Relaxed crystal structures

BaFeF5 (P21), relaxed in r2SCAN:
{"group": "P2_1", "cell": {"a": 5.753, "b": 4.848, "c": 7.263, "beta": 103.24}, "sites": [["Ba", "2a", 0.6966, 0.343, 0.3167], ["Fe", "2a", 0.1648, 0.7355, 0.1695], ["F", "2a", 0.8853, 0.5488, 0.0058], ["F", "2a", 0.3686, 0.5856, 0.0234], ["F", "2a", 0.4413, 0.8823, 0.3431], ["F", "2a", 0.1996, 0.416, 0.3267], ["F", "2a", 0.9602, 0.8724, 0.3265]]}

BaCoF5 (P21), relaxed in r2SCAN:
{"group": "P2_1", "cell": {"a": 5.674, "b": 4.767, "c": 7.072, "beta": 104.99}, "sites": [["Ba", "2a", 0.6938, 0.343, 0.3155], ["Co", "2a", 0.1515, 0.7253, 0.164], ["F", "2a", 0.8818, 0.5443, 0.0007], ["F", "2a", 0.3532, 0.5813, 0.0266], ["F", "2a", 0.4195, 0.8829, 0.3309], ["F", "2a", 0.2007, 0.4259, 0.3273], ["F", "2a", 0.956, 0.8612, 0.3163]]}

BaVF4 (Cmc21), relaxed in r2SCAN:
{"group": "Cmc2_1", "cell": {"a": 4.206, "b": 14.813, "c": 5.937}, "sites": [["Ba", "4a", 0.5, 0.3495, 0.458], ["V", "4a", 0, 0.4124, 0.0051], ["F", "4a", 0, 0.3346, 0.7211], ["F", "4a", 0, 0.298, 0.2017], ["F", "4a", 0, 0.4684, 0.3279], ["F", "4a", 0.5, 0.4168, 0.0134]]}

BaNiF4 (R3m), relaxed in r2SCAN:
{"group": "R3m", "cell": {"a": 5.682, "c": 27.672}, "sites": [["Ba", "3a", 0, 0, 0.128], ["Ba", "3a", 0, 0, 0.8686], ["Ba", "3a", 0, 0, 0.6984], ["Ni", "3a", 0, 0, 0.9912], ["Ni", "3a", 0, 0, 0.4107], ["Ni", "3a", 0, 0, 0.5739], ["F", "9b", 0.1606, 0.8394, 0.0367], ["F", "9b", 0.8334, 0.1666, 0.9515], ["F", "9b", 0.5054, 0.4946, 0.1131], ["F", "9b", 0.5025, 0.4975, 0.8674]]}

BaCo2F6 (Pmmn), relaxed in r2SCAN:
{"group": "Pmmn", "origin": 2, "cell": {"a": 5.708, "b": 8.072, "c": 5.707}, "sites": [["Ba", "2a", 0.25, 0.25, 0.2453], ["Co", "4e", 0.25, 0.5004, 0.7496], ["F", "2a", 0.25, 0.25, 0.7525], ["F", "2b", 0.25, 0.75, 0.7443], ["F", "4c", 0, 0, 0], ["F", "4d", 0, 0, 0.5]]}

Ba3Ni2F10 (Amm2), relaxed in r2SCAN:
{"group": "Amm2", "cell": {"a": 4.168, "b": 19.279, "c": 5.924}, "sites": [["Ba", "4e", 0.5, 0.1281, 0.468], ["Ba", "2a", 0, 0, 0.9525], ["Ni", "4d", 0, 0.1876, 0.0234], ["F", "4d", 0, 0.127, 0.7483], ["F", "4d", 0, 0.1042, 0.2177], ["F", "4d", 0, 0.2288, 0.3389], ["F", "4e", 0.5, 0.1862, 0.032], ["F", "2b", 0.5, 0, 0.2184], ["F", "2b", 0.5, 0, 0.6841]]}

BaFeF5 (Cm), relaxed in r2SCAN:
{"group": "Cm", "cell": {"a": 10.526, "b": 5.585, "c": 7.308, "beta": 106}, "sites": [["Ba", "2a", 0.453, 0, 0.334], ["Ba", "2a", 0.8374, 0, 0.681], ["Fe", "2a", 0.1125, 0, 0.201], ["Fe", "2a", 0.5525, 0, 0.8511], ["F", "4b", 0.0078, 0.2525, 0.0218], ["F", "4b", 0.2029, 0.2494, 0.366], ["F", "4b", 0.0649, 0.2629, 0.6668], ["F", "2a", 0.2377, 0, 0.0657], ["F", "2a", 0.7328, 0, 0.9622], ["F", "2a", 0.969, 0, 0.3156], ["F", "2a", 0.3664, 0, 0.7099]]}

BaNiF4 (Cmc21), relaxed in HSE06:
{"group": "Cmc2_1", "cell": {"a": 4.155, "b": 14.699, "c": 5.846}, "sites": [["Ba", "4a", 0.5, 0.3519, 0.462], ["Ni", "4a", 0, 0.4139, 1.005], ["F", "4a", 0, 0.3371, 0.7304], ["F", "4a", 0, 0.3025, 0.1972], ["F", "4a", 0, 0.4726, 0.3214], ["F", "4a", 0.5, 0.4189, 0.0141]]}

BaCoF4 (Cmc21), relaxed in r2SCAN:
{"group": "Cmc2_1", "cell": {"a": 4.306, "b": 14.405, "c": 5.677}, "sites": [["Ba", "4a", 0.5, 0.3565, 0.46], ["Co", "4a", 0, 0.4101, -0.0059], ["F", "4a", 0, 0.3289, 0.7202], ["F", "4a", 0, 0.3005, 0.2035], ["F", "4a", 0, 0.4741, 0.3118], ["F", "4a", 0.5, 0.4198, -0.0056]]}
